Relaxed structures from a DFT study of one W atom on free-standing monolayer InSe with one Se vacancy in the upper face

They can include metastable forms and reference structures, such as a clean host or a free molecule. Learned potentials proposed many of the starting structures, and made any amorphous part.

A slab (In32Se31W), relaxed in r2SCAN+rVV10:
64
Lattice="16.0297 0 0 -8.0149 13.8821 0 0 0 19" pbc="T T F"
Se -3.906 13.813 6.694
Se 3.904 13.813 6.697
Se -0.002 0.028 6.779
Se 2.028 3.505 6.789
Se 13.999 3.503 6.791
Se -0.002 13.845 6.824
Se 6.025 3.499 6.896
Se 10.002 3.498 6.896
Se -0.002 6.91 6.883
Se 4.046 6.97 6.948
Se 8.013 6.997 6.934
Se 11.98 6.969 6.948
Se -2 10.367 6.865
Se 1.996 10.368 6.866
Se 6.074 10.487 7.013
Se 9.952 10.487 7.013
In 2.1 1.125 7.924
In 13.928 1.124 7.928
In 6.01 1.132 8.073
In 10.015 1.132 8.074
In -0.001 4.572 8.097
In 3.991 4.625 8.143
In 12.036 4.624 8.143
In -0.002 11.54 8.13
In -3.975 11.584 8.14
In 3.971 11.583 8.142
In 8.013 4.679 8.184
In -1.994 8.08 8.172
In 1.991 8.08 8.172
In 6.033 8.163 8.244
In 9.994 8.162 8.244
In 8.013 11.739 8.4
In 2.268 0.822 10.693
In 13.758 0.818 10.698
In 6.071 1.146 10.858
In 9.954 1.146 10.858
In -0.001 4.556 10.885
In 4.007 4.57 10.942
In 12.019 4.568 10.941
In -3.954 11.537 10.939
In -0.002 11.522 10.923
In 3.949 11.536 10.94
In 8.013 4.71 10.972
In -1.992 8.038 10.954
In 1.989 8.038 10.954
In 6.05 8.231 11.031
In 9.977 8.23 11.031
In 8.012 12.409 11.194
W 0 1.42 12.06
Se 1.914 3.272 12.243
Se 14.116 3.269 12.242
Se 6.027 3.442 12.192
Se 10 3.442 12.193
Se -0.002 6.833 12.219
Se 4.017 6.904 12.209
Se 12.01 6.903 12.209
Se -1.982 10.347 12.226
Se 1.977 10.346 12.227
Se -6.082 10.626 12.178
Se 6.078 10.626 12.179
Se -3.833 13.846 12.228
Se 3.826 13.845 12.23
Se -0.003 13.854 12.175
Se 8.013 6.996 12.306

A slab (In32Se31W), relaxed in r2SCAN+rVV10:
64
Lattice="16.0297 0 0 -8.0149 13.8821 0 0 0 19" pbc="T T F"
Se 0.058 0.038 6.733
Se -1.978 3.598 6.717
Se -5.868 10.361 6.653
Se 5.941 10.354 6.693
Se -3.968 6.964 6.844
Se 3.98 13.861 6.756
Se 10.017 3.478 6.924
Se 8.016 6.93 6.921
Se 0.038 6.96 6.871
Se -1.966 10.441 6.867
Se 2.01 10.418 6.899
Se 7.996 0.033 6.977
Se 5.995 3.462 6.957
Se 4.013 6.896 6.975
Se 3.923 0.067 7.067
Se 2.002 3.362 7.082
In 8.062 11.502 7.748
In 14.037 1.227 7.869
In 10.082 1.14 8.139
In 12.071 4.651 8.106
In -1.968 8.123 8.133
In 6.017 8.147 8.139
In 10.058 8.142 8.086
In -4.004 11.558 8.135
In 4.054 11.578 8.088
In -0.009 4.649 8.164
In 8.001 4.617 8.21
In 2.007 8.107 8.187
In 0.011 11.571 8.187
In 5.978 1.169 8.275
In 3.995 4.584 8.278
In 1.861 1.067 8.522
In 8.18 11.612 10.49
In 14.242 1.35 10.626
In 10.181 1.191 10.947
In 12.055 4.688 10.891
In -1.958 8.143 10.926
In 10.054 8.14 10.875
In 4.013 11.542 10.893
In -4.001 11.589 10.929
In 7.995 4.614 10.997
In 0.012 4.667 10.957
In 2.024 8.112 10.968
In 6.098 8.212 10.95
In 0.015 11.595 10.967
In 5.968 1.17 11.06
In 3.983 4.579 11.061
In 1.37 0.8 11.417
Se 9.95 10.462 12.118
Se 8.14 0.042 12.213
Se 1.923 3.399 12.238
Se 10.084 3.495 12.212
Se 14.008 3.489 12.171
Se -3.986 6.995 12.177
Se 0.016 6.977 12.246
Se 4.084 7.016 12.212
Se 8.065 6.986 12.197
Se -1.998 10.444 12.229
Se 2.03 10.439 12.227
Se -4.112 13.865 12.23
Se 6.025 3.482 12.347
Se 6.086 10.684 12.3
W 6.981 13.218 12.288
Se 4.4 13.776 12.271

A slab (In32Se31W, net moment 2 μB), relaxed in r2SCAN+rVV10:
64
Lattice="16.0297 0 0 -8.0149 13.8821 0 0 0 19" pbc="T T F"
Se -2.01 3.587 6.695
Se -5.914 10.35 6.695
Se 11.967 0 6.79
Se -3.99 6.952 6.825
Se 5.982 10.366 6.79
Se 7.976 13.861 6.776
Se 7.956 0.013 6.947
Se 5.948 3.436 6.935
Se 9.972 3.462 6.896
Se 3.988 6.885 6.947
Se 7.983 6.906 6.896
Se 0.021 6.962 6.865
Se -1.976 10.421 6.865
Se 2.017 10.42 6.88
Se 3.896 0.011 7.014
Se 1.956 3.37 7.014
In 13.993 1.25 7.927
In 8.079 11.495 7.926
In 10.014 1.138 8.142
In -0.046 4.643 8.141
In 12.029 4.633 8.074
In -1.993 8.105 8.13
In 5.992 8.105 8.142
In 10.025 8.103 8.074
In -4.017 11.523 8.141
In 4.041 11.589 8.094
In 5.93 1.137 8.245
In 3.948 4.569 8.245
In 7.956 4.595 8.185
In 1.999 8.111 8.171
In 0.008 11.561 8.171
In 1.841 1.064 8.398
In 14.174 1.55 10.696
In 8.427 11.503 10.695
In 10.051 1.18 10.941
In -0.015 4.685 10.939
In 11.986 4.678 10.858
In 10.043 8.043 10.858
In -1.979 8.114 10.923
In 6.046 8.116 10.941
In -3.966 11.529 10.939
In 4.054 11.597 10.882
In 5.862 1.118 11.031
In 3.898 4.52 11.031
In 7.929 4.579 10.972
In 2.034 8.133 10.953
In 0.044 11.579 10.953
In 1.262 0.73 11.193
W 6.77 13.164 12.059
Se 8.027 0.019 12.21
Se 12.224 0.016 12.238
Se 1.837 3.295 12.177
Se 10.019 3.492 12.193
Se -2.075 3.637 12.23
Se -3.999 6.947 12.174
Se 4.029 6.944 12.21
Se 8.032 6.934 12.193
Se 0.03 6.988 12.226
Se -5.905 10.27 12.229
Se -1.949 10.416 12.226
Se 2.084 10.459 12.219
Se 6.125 10.581 12.238
Se -4.243 13.828 12.176
Se 5.949 3.436 12.305

A slab (In32Se31W), relaxed in r2SCAN+rVV10:
64
Lattice="16.0297 0 0 -8.0149 13.8821 0 0 0 19" pbc="T T F"
Se 0.109 1.355 6.219
W 0.021 3.862 6.545
Se 2.465 3.603 6.822
Se 13.721 3.46 7.116
Se -0.027 6.627 7.138
Se 6.016 10.366 7.127
Se -3.965 13.826 7.069
Se 4.018 13.753 7.082
Se 0.047 13.872 7.147
Se 6.079 3.505 7.198
Se 10.042 3.491 7.194
Se 4.079 7.026 7.244
Se 11.918 7.057 7.235
Se -2.018 10.322 7.17
Se 1.918 10.265 7.155
Se 9.857 10.553 7.197
Se 8.019 6.955 7.264
In 14.352 0.728 8.139
In 1.989 1.275 8.19
In 7.822 11.998 8.295
In 6.013 1.132 8.379
In 10.116 1.127 8.398
In -1.988 8.006 8.44
In 1.947 7.962 8.447
In 3.971 11.446 8.359
In -4.054 11.55 8.388
In -0.025 11.545 8.4
In 8.06 4.624 8.507
In 4.129 4.733 8.495
In 11.929 4.769 8.526
In 6.07 8.184 8.549
In 9.923 8.273 8.52
In -0.025 4.574 9.072
In 14.451 1.131 10.984
In 7.992 11.077 11.004
In 1.444 1.003 11.075
In 4.083 11.506 11.149
In 5.929 1.118 11.162
In 10.14 1.115 11.184
In -4.097 11.544 11.169
In -0.006 11.576 11.176
In 3.95 4.541 11.272
In 8.024 4.574 11.285
In 12.037 4.592 11.305
In -1.979 8.104 11.261
In 1.957 8.083 11.263
In 6.002 8.073 11.336
In 10.008 8.108 11.315
In -0.022 4.734 11.806
Se 3.734 0.05 12.242
Se 12.329 0.005 12.26
Se 8.031 0.016 12.412
Se 2.02 10.442 12.443
Se -2.04 10.459 12.448
Se 2.006 3.291 12.531
Se 5.985 3.404 12.5
Se 10.039 3.396 12.534
Se -3.986 6.936 12.532
Se 3.956 6.882 12.513
Se 13.976 3.311 12.568
Se 8.02 6.887 12.575
Se -6.018 10.423 12.612
Se 5.979 10.388 12.623
Se -0.017 7.136 12.781

A slab (In32Se31W, net moment 2 μB), relaxed in r2SCAN+rVV10:
64
Lattice="16.0297 0 0 -8.0149 13.8821 0 0 0 19" pbc="T T F"
Se 0.335 0.189 6.164
Se 5.78 10.44 7.022
W 6.462 12.988 7.037
Se 3.915 13.67 7.017
Se 1.973 3.529 7.315
Se 6.021 3.478 7.276
Se -0.043 6.92 7.318
Se 1.892 10.349 7.3
Se -2.045 10.387 7.317
Se -3.972 13.831 7.315
Se 8.069 0.015 7.364
Se 13.997 3.431 7.384
Se 10.048 3.476 7.379
Se 12.008 6.934 7.423
Se 4.045 6.983 7.364
Se 8.032 6.967 7.379
Se 9.968 10.409 7.384
In 1.826 1.056 8.318
In 10.153 1.126 8.584
In 6.013 1.174 8.571
In -0.041 4.634 8.627
In 4.02 4.622 8.571
In 7.995 4.617 8.61
In -1.996 8.104 8.644
In 1.964 8.06 8.59
In 6.049 8.229 8.586
In -4.023 11.534 8.625
In 3.892 11.505 8.554
In -0.054 11.556 8.589
In 14.178 1.15 8.737
In 12.046 4.617 8.686
In 10.02 8.126 8.685
In 8.082 11.704 8.736
In 1.426 0.825 11.223
In 5.909 1.16 11.347
In 3.959 4.54 11.347
In 4.062 11.602 11.35
In 10.103 1.136 11.394
In 7.968 4.601 11.399
In -0.047 4.65 11.413
In -1.985 8.11 11.438
In 1.994 8.101 11.369
In 6.035 8.181 11.396
In -4.013 11.519 11.412
In -0.003 11.56 11.368
In 14.225 1.213 11.539
In 12.046 4.604 11.47
In 10.01 8.13 11.47
In 8.162 11.715 11.538
Se 3.757 0.034 12.444
Se 1.908 3.239 12.443
Se 7.994 0.022 12.578
Se 4.015 6.914 12.579
Se 2.049 10.439 12.615
Se 5.96 3.442 12.678
Se 9.993 3.447 12.668
Se -4.001 6.946 12.709
Se 7.982 6.931 12.668
Se 0.029 6.954 12.709
Se -1.98 10.432 12.708
Se 6.068 10.516 12.686
Se 4.125 13.88 12.688
Se -1.978 3.516 12.836
Se -5.96 10.413 12.834

A slab (In32Se31W, net moment 2 μB), relaxed in r2SCAN+rVV10:
64
Lattice="16.0297 0 0 -8.0149 13.8821 0 0 0 19" pbc="T T F"
Se -0.002 7.148 6.542
Se 8.013 13.874 6.495
Se -5.902 10.384 6.715
Se 5.898 10.383 6.715
Se 1.983 3.39 6.825
Se 14.043 3.39 6.825
Se -3.995 6.944 6.805
Se 3.991 6.944 6.805
Se 8.013 6.94 6.836
Se -2.001 10.517 6.818
Se 1.998 10.517 6.819
Se 6.036 3.456 6.861
Se 9.99 3.456 6.862
Se 8.013 0.055 6.971
Se 3.815 0.142 7.149
Se 12.211 0.142 7.149
In -0.002 4.812 7.748
In 8.013 11.594 7.766
In 3.962 4.601 8.016
In 12.064 4.602 8.016
In -1.971 8.152 7.999
In 1.968 8.152 7.999
In 8.013 4.647 8.148
In 5.996 8.13 8.066
In 10.03 8.131 8.066
In -4.025 11.606 8.121
In 4.021 11.606 8.121
In 5.96 1.191 8.209
In 10.066 1.191 8.21
In -0.002 11.591 8.159
In 1.572 1.159 8.367
In 14.455 1.159 8.367
In -0.002 4.993 10.492
In 8.013 12.157 10.486
W -0.002 1.486 10.699
In 3.995 4.559 10.79
In 12.032 4.559 10.791
In -1.967 8.085 10.802
In 1.963 8.085 10.802
In 8.013 4.686 10.949
In 6.032 8.212 10.852
In 9.994 8.212 10.852
In -3.899 11.462 10.901
In 3.895 11.462 10.901
In 6.051 1.198 10.986
In 9.975 1.198 10.986
In -0.002 11.544 10.951
In 2.13 0.369 11.622
In 13.896 0.369 11.622
Se -1.681 3.318 11.645
Se 1.678 3.318 11.644
Se -3.993 6.922 12.042
Se 3.99 6.922 12.041
Se 6.158 10.647 11.961
Se 9.868 10.647 11.961
Se 5.971 3.527 12.23
Se 10.055 3.527 12.23
Se -0.002 6.986 12.169
Se 8.013 7.039 12.163
Se -1.967 10.302 12.219
Se 1.963 10.302 12.219
Se -0.002 13.867 12.254
Se -3.628 13.635 12.505
Se 3.624 13.636 12.505

A slab (In32Se31W), relaxed in r2SCAN+rVV10:
64
Lattice="16.0297 0 0 -8.0149 13.8821 0 0 0 19" pbc="T T F"
Se 16.026 0.001 6.67
Se -2.034 3.532 6.899
Se 2.027 3.533 6.897
Se -5.975 10.358 6.897
Se 5.968 10.358 6.898
Se -3.943 13.875 6.897
Se 3.938 13.875 6.898
Se 8.012 0.006 6.985
Se 6.013 3.474 6.98
Se 10.01 3.474 6.981
Se -0.003 6.929 6.982
Se 4.009 6.939 6.985
Se 8.012 6.936 6.981
Se 12.015 6.939 6.985
Se -2.018 10.418 6.981
Se 2.011 10.418 6.982
In 2.028 1.173 8.039
In 13.996 1.172 8.042
In 8.011 11.539 8.04
In -0.003 4.59 8.238
In -2.002 8.101 8.246
In 1.996 8.101 8.246
In -4.043 11.588 8.237
In -0.004 11.564 8.246
In 4.037 11.588 8.238
In 6.01 1.16 8.253
In 10.014 1.16 8.254
In 4.008 4.629 8.253
In 8.012 4.628 8.259
In 12.016 4.629 8.253
In 6.01 8.096 8.254
In 10.015 8.096 8.253
W -0.002 0.001 9.505
In 5.987 1.165 11.041
In 10.042 1.165 11.041
In -0.001 4.579 11.031
In 4.002 4.603 11.041
In 8.015 4.628 11.043
In 12.027 4.603 11.041
In -2 8.1 11.028
In 2 8.1 11.028
In 6.03 8.115 11.041
In 9.999 8.115 11.041
In -4.049 11.592 11.03
In 0 11.565 11.028
In 4.049 11.593 11.031
In 1.801 1.041 11.197
In 14.228 1.04 11.2
In 8.014 11.803 11.198
Se 3.981 0.014 12.327
Se 8.015 0.007 12.289
Se 12.048 0.014 12.33
Se 2.002 3.441 12.329
Se 14.027 3.441 12.33
Se 6.012 3.472 12.323
Se 10.017 3.472 12.323
Se 0 6.919 12.288
Se 4.014 6.938 12.289
Se 8.015 6.94 12.323
Se 12.016 6.938 12.289
Se -2.023 10.423 12.288
Se 2.022 10.423 12.288
Se 6.036 10.428 12.329
Se 9.993 10.428 12.328

A slab (In32Se31W, net moment 2 μB), relaxed in r2SCAN+rVV10:
64
Lattice="16.0297 0 0 -8.0149 13.8821 0 0 0 19" pbc="T T F"
Se 0 1.104 5.568
W -0.001 2.371 7.397
Se -1.928 3.865 7.541
Se 1.926 3.864 7.543
Se 5.989 3.441 7.915
Se 10.04 3.441 7.914
Se -0.002 7.179 7.866
Se -2.048 10.499 7.947
Se 2.043 10.498 7.947
Se 3.853 0.014 7.994
Se 8.014 0.036 8.002
Se 12.174 0.011 7.993
Se 8.014 6.934 7.983
Se 4.041 6.989 7.999
Se 11.984 6.992 7.999
Se 6.093 10.473 8.041
Se 9.93 10.477 8.042
In 1.542 0.826 9.132
In 14.489 0.816 9.126
In 5.916 1.133 9.226
In 10.112 1.132 9.225
In 4.012 4.627 9.189
In 8.015 4.591 9.199
In 12.017 4.628 9.187
In -0.002 4.958 9.196
In -2.037 8.206 9.221
In 2.034 8.205 9.221
In -0.002 11.587 9.231
In 8.009 11.974 9.207
In 6.063 8.153 9.287
In 9.962 8.156 9.286
In -4.061 11.596 9.273
In 4.056 11.593 9.273
In 1.546 0.811 12
In 14.476 0.816 11.994
In 5.903 1.071 12.011
In 10.125 1.071 12.01
In 3.935 4.479 11.973
In 8.014 4.539 11.991
In 12.092 4.479 11.971
In -0.002 4.596 11.974
In -1.999 8.094 12.003
In 1.995 8.094 12.003
In 8.012 11.356 12.011
In -0.002 11.525 12.018
In 6.02 8.045 12.073
In 10.006 8.046 12.073
In -4.059 11.5 12.062
In 4.056 11.499 12.062
Se 1.916 3.276 13.139
Se 14.108 3.277 13.14
Se 5.974 3.406 13.25
Se 10.054 3.406 13.249
Se 3.965 6.818 13.216
Se 12.061 6.819 13.215
Se -4.203 13.848 13.241
Se 4.2 13.847 13.241
Se -0.001 13.866 13.234
Se 8.013 6.828 13.314
Se -0.002 6.901 13.256
Se -2.006 10.384 13.314
Se 2.002 10.384 13.314
Se 5.991 10.32 13.432
Se 10.034 10.321 13.431

A slab (In32Se31W, net moment 2 μB), relaxed in r2SCAN+rVV10:
64
Lattice="16.0297 0 0 -8.0149 13.8821 0 0 0 19" pbc="T T F"
Se -1.044 6.216 5.211
Se 1.341 3.987 7.144
W -0.556 5.302 7.199
Se 13.845 3.677 7.894
Se 4.007 0.015 8.334
Se 10.011 3.422 8.318
Se 11.862 7.062 8.257
Se 2.053 10.312 8.29
Se -2.038 10.497 8.26
Se 9.944 10.499 8.345
Se 12.332 -0.001 8.393
Se 5.998 3.383 8.361
Se 3.935 6.61 8.411
Se 7.952 6.862 8.359
Se 6.007 10.219 8.411
Se 0.169 13.811 8.368
Se -0.128 6.88 8.944
In 14.944 0.331 9.323
In 0.048 3.058 9.469
In 11.934 4.755 9.526
In 6.127 1.06 9.588
In 10.245 1.111 9.597
In 7.98 4.544 9.635
In 9.863 8.174 9.617
In -2.308 8.298 9.627
In 0.051 11.47 9.588
In 4.053 11.533 9.589
In -4.052 11.61 9.639
In 3.81 4.227 9.694
In 5.924 7.897 9.685
In 2.227 8.096 9.694
In 7.924 11.572 9.683
In 2.52 1.51 9.96
In 0.1 4.3 12.041
In 14.096 0.946 12.07
In 12.104 4.516 12.316
In 6.018 1.05 12.394
In 10.138 1.058 12.378
In 8.01 4.528 12.422
In -2.033 8.047 12.374
In 9.977 8.068 12.407
In 0.075 11.442 12.379
In -3.938 11.47 12.441
In 4.07 11.473 12.391
In 4.021 4.455 12.504
In 2.087 7.99 12.464
In 6.013 8.025 12.482
In 8.185 11.758 12.501
In 1.688 0.638 12.583
Se -0.011 6.661 13.326
Se 14.101 3.253 13.442
Se 1.919 3.187 13.613
Se 10.097 3.398 13.601
Se 12.017 6.83 13.592
Se 0.085 13.781 13.597
Se 4.163 13.8 13.632
Se 8.034 6.843 13.705
Se -5.93 10.33 13.746
Se -1.915 10.309 13.701
Se 2.062 10.313 13.7
Se 6.119 10.41 13.667
Se -3.964 13.76 13.708
Se 6.079 3.317 13.751
Se 4.024 6.82 13.789

A slab (In32Se31W, net moment 2 μB), relaxed in r2SCAN+rVV10:
64
Lattice="16.0297 0 0 -8.0149 13.8821 0 0 0 19" pbc="T T F"
Se -5.933 10.292 6.346
Se -3.867 13.87 6.354
Se -7.997 13.866 6.527
W -5.874 12.642 6.862
Se 10.054 3.45 7.071
Se 5.998 3.485 7.141
Se 7.996 6.946 7.143
Se -1.942 3.412 7.201
Se -3.961 6.928 7.192
Se 0.014 6.93 7.2
Se 4.004 6.943 7.199
Se 2.019 10.406 7.203
Se 0.032 13.848 7.193
Se 4.089 13.858 7.204
Se 2.014 3.298 7.311
Se -2.136 10.486 7.317
Se 6.163 10.486 7.313
In 5.853 1.061 8.201
In 10.025 8.284 8.198
In 14.245 1.031 8.406
In 10.072 1.169 8.41
In 8.065 4.598 8.371
In 12.039 4.573 8.409
In 0.035 4.606 8.483
In 3.992 4.609 8.456
In -1.978 8.126 8.476
In 2.004 8.097 8.488
In 6.018 8.118 8.46
In -0.015 11.531 8.476
In 4.043 11.549 8.486
In 1.94 0.915 8.605
In 8.191 11.738 8.606
In -4.158 11.65 8.712
In 5.795 1.104 11.073
In 8.051 4.606 11.147
In 9.956 8.312 11.074
In 10.07 1.18 11.19
In 3.961 4.631 11.237
In 12.027 4.57 11.189
In 5.983 8.136 11.24
In 14.456 0.908 11.301
In -0.004 4.656 11.265
In -1.988 8.139 11.256
In 1.98 8.11 11.286
In -0.03 11.534 11.256
In 3.98 11.556 11.268
In 1.656 1.122 11.419
In 7.865 11.886 11.421
In -4.025 11.576 11.49
Se 7.92 0.064 12.317
Se 11.919 6.99 12.317
Se 12.129 0.034 12.423
Se 6.015 3.416 12.355
Se 14.05 3.36 12.423
Se 8.063 6.963 12.355
Se 10.017 3.471 12.501
Se 4.005 6.94 12.535
Se 3.859 0.088 12.599
Se 1.968 3.494 12.59
Se -0.028 6.952 12.568
Se 1.978 10.428 12.568
Se 5.97 10.428 12.596
Se 9.864 10.496 12.6
Se -1.977 10.395 12.654

A slab (In32Se31W), relaxed in r2SCAN+rVV10:
64
Lattice="16.0297 0 0 -8.0149 13.8821 0 0 0 19" pbc="T T F"
Se 12.01 0.035 6.238
Se 1.982 3.481 6.232
Se 2.011 10.407 6.24
Se 6.013 10.395 6.226
Se 5.976 3.445 6.298
Se 14.025 3.408 6.279
Se 9.991 3.468 6.287
Se 0.002 6.928 6.281
Se 4.032 6.936 6.312
Se 8 6.914 6.273
Se 12.027 6.928 6.263
Se -2.009 10.396 6.278
Se 10.007 10.4 6.324
Se 7.935 13.792 6.298
Se -4.04 13.856 6.28
Se -0.038 13.872 6.304
W 7.986 11.525 7.053
In 10.004 1.143 7.548
In 12.036 4.595 7.536
In 2 8.102 7.547
In 3.953 11.642 7.53
In 5.965 1.134 7.584
In 1.985 1.185 7.575
In -0.024 4.601 7.558
In 3.965 4.598 7.576
In 7.981 4.596 7.568
In 10.013 7.993 7.586
In -1.997 8.082 7.562
In 6.035 8.056 7.607
In 0.007 11.546 7.552
In -3.946 11.597 7.629
In 13.886 1.186 7.807
In 8.421 11.713 9.784
In 1.567 0.644 10.294
In 10.018 1.157 10.337
In -0.008 4.561 10.349
In 12.02 4.589 10.325
In 2.039 8.106 10.329
In 0.062 11.546 10.345
In 4.063 11.667 10.307
In 5.908 1.109 10.376
In 3.906 4.511 10.373
In 7.949 4.604 10.356
In -1.963 8.047 10.353
In 10.057 8.004 10.363
In 6.068 8.153 10.393
In -3.918 11.523 10.421
In 14.379 1.088 10.656
Se 6.301 10.696 11.319
Se 1.902 3.184 11.511
Se 10.018 10.351 11.488
Se 12.028 0.041 11.625
Se 5.957 3.432 11.639
Se 9.982 3.475 11.599
Se -3.967 6.898 11.635
Se 0.067 6.906 11.598
Se 4.034 6.922 11.588
Se -1.906 10.353 11.649
Se 2.113 10.424 11.598
Se -4.13 13.837 11.629
Se -0.028 13.867 11.593
Se -2.036 3.544 11.675
Se 8.016 6.921 11.651
In 7.754 13.096 12.774

A slab (In32Se31W, net moment 2 μB), relaxed in r2SCAN+rVV10:
64
Lattice="16.0297 0 0 -8.0149 13.8821 0 0 0 19" pbc="T T F"
Se 1.833 5.512 5.279
Se -1.169 3.808 6.689
W 0.75 4.961 7.165
Se 6.052 3.405 8.172
Se 10.062 3.4 8.242
Se 4.096 6.954 8.165
Se -2.06 10.345 8.222
Se 2.014 10.415 8.169
Se -4.201 13.848 8.245
Se 8.028 6.869 8.299
Se 11.895 6.918 8.254
Se 6.072 10.441 8.331
Se -0.006 13.846 8.313
Se 4.17 13.849 8.287
Se 0.048 6.931 8.374
Se 9.871 10.45 8.353
Se 1.996 3.379 8.45
In 1.253 0.575 9.095
In -1.436 3.618 9.431
In 5.89 1.108 9.478
In 10.104 1.105 9.545
In 8.054 4.525 9.538
In 4.156 4.666 9.472
In 2.166 8.15 9.488
In -4.066 11.541 9.527
In -0.025 11.484 9.489
In 3.998 11.533 9.544
In 14.347 0.816 9.624
In 11.985 4.617 9.597
In -2.211 8.078 9.562
In 6.062 8.092 9.551
In 9.953 8.111 9.609
In 7.96 11.649 9.795
In 1.971 0.99 11.892
In -0.198 4.379 11.866
In 3.957 4.528 12.248
In 5.908 1.07 12.267
In 10.031 1.072 12.34
In 7.988 4.505 12.337
In -2.075 7.968 12.345
In 1.961 7.991 12.259
In 6.008 8.048 12.333
In -0.057 11.436 12.271
In 3.931 11.442 12.337
In -4.088 11.467 12.325
In 11.874 4.485 12.397
In 9.967 8.079 12.407
In 14.264 0.67 12.511
In 7.937 11.956 12.665
Se 1.845 3.289 13.222
Se -0.035 6.657 13.317
Se 14 3.186 13.453
Se 3.958 6.835 13.525
Se -4.183 13.835 13.499
Se -0.079 13.777 13.49
Se 5.922 3.374 13.559
Se 7.969 6.831 13.607
Se -2.054 10.304 13.568
Se 1.911 10.262 13.582
Se 5.956 10.343 13.612
Se 3.95 13.72 13.644
Se 9.892 3.318 13.721
Se 11.972 6.859 13.66
Se 9.954 10.405 13.681

A slab (In32Se31W), relaxed in r2SCAN+rVV10:
64
Lattice="16.0297 0 0 -8.0149 13.8821 0 0 0 19" pbc="T T F"
Se -0.295 4.646 5.172
In 1.567 0.582 7.037
W -0.122 4.721 7.407
Se -0.011 7.065 8.122
Se 1.873 3.446 8.169
Se 8.016 6.916 8.212
Se 1.978 10.374 8.242
Se 6.008 10.389 8.242
Se -2.066 10.45 8.216
Se 9.945 10.495 8.214
Se 10.081 3.43 8.271
Se 5.978 3.455 8.262
Se 4.017 6.858 8.277
Se 12.007 6.873 8.264
Se 0.006 13.863 8.253
Se 4.126 13.862 8.331
Se -1.791 3.276 8.471
Se 3.63 0.191 8.968
In 14.73 0.389 9.149
In 10.073 1.107 9.549
In 8.034 4.605 9.5
In -2.052 8.119 9.483
In 2.032 8.055 9.518
In 6.027 8.076 9.518
In 9.985 8.135 9.481
In -0.031 11.541 9.517
In 3.982 11.52 9.527
In 6.024 1.153 9.551
In 3.971 4.57 9.601
In 12.067 4.581 9.595
In -4.067 11.546 9.571
In 7.961 11.482 9.712
In 0.376 2.868 10.33
In 14.069 0.927 12.117
In 1.733 0.983 12.262
In 6.032 1.131 12.325
In 10.018 1.095 12.338
In 8.02 4.623 12.291
In 1.995 8.041 12.305
In -1.991 8.065 12.278
In 6.055 8.16 12.306
In 9.974 8.173 12.282
In -4.008 11.479 12.336
In -0.017 11.517 12.313
In 3.985 11.523 12.312
In 3.92 4.488 12.428
In 12.106 4.501 12.393
In 0.057 4.503 12.549
In 8.034 12.153 12.509
Se 4.034 6.911 13.527
Se 12.004 6.915 13.494
Se 6.083 10.512 13.53
Se -4.085 13.866 13.453
Se 14.034 3.201 13.646
Se 10.007 3.436 13.575
Se 6.045 3.451 13.597
Se -0.013 6.898 13.598
Se 8.027 6.94 13.565
Se -1.993 10.339 13.616
Se 1.984 10.342 13.582
Se 9.928 10.484 13.567
Se -0.003 13.818 13.613
Se 4.019 13.824 13.586
Se 2.053 3.271 13.828
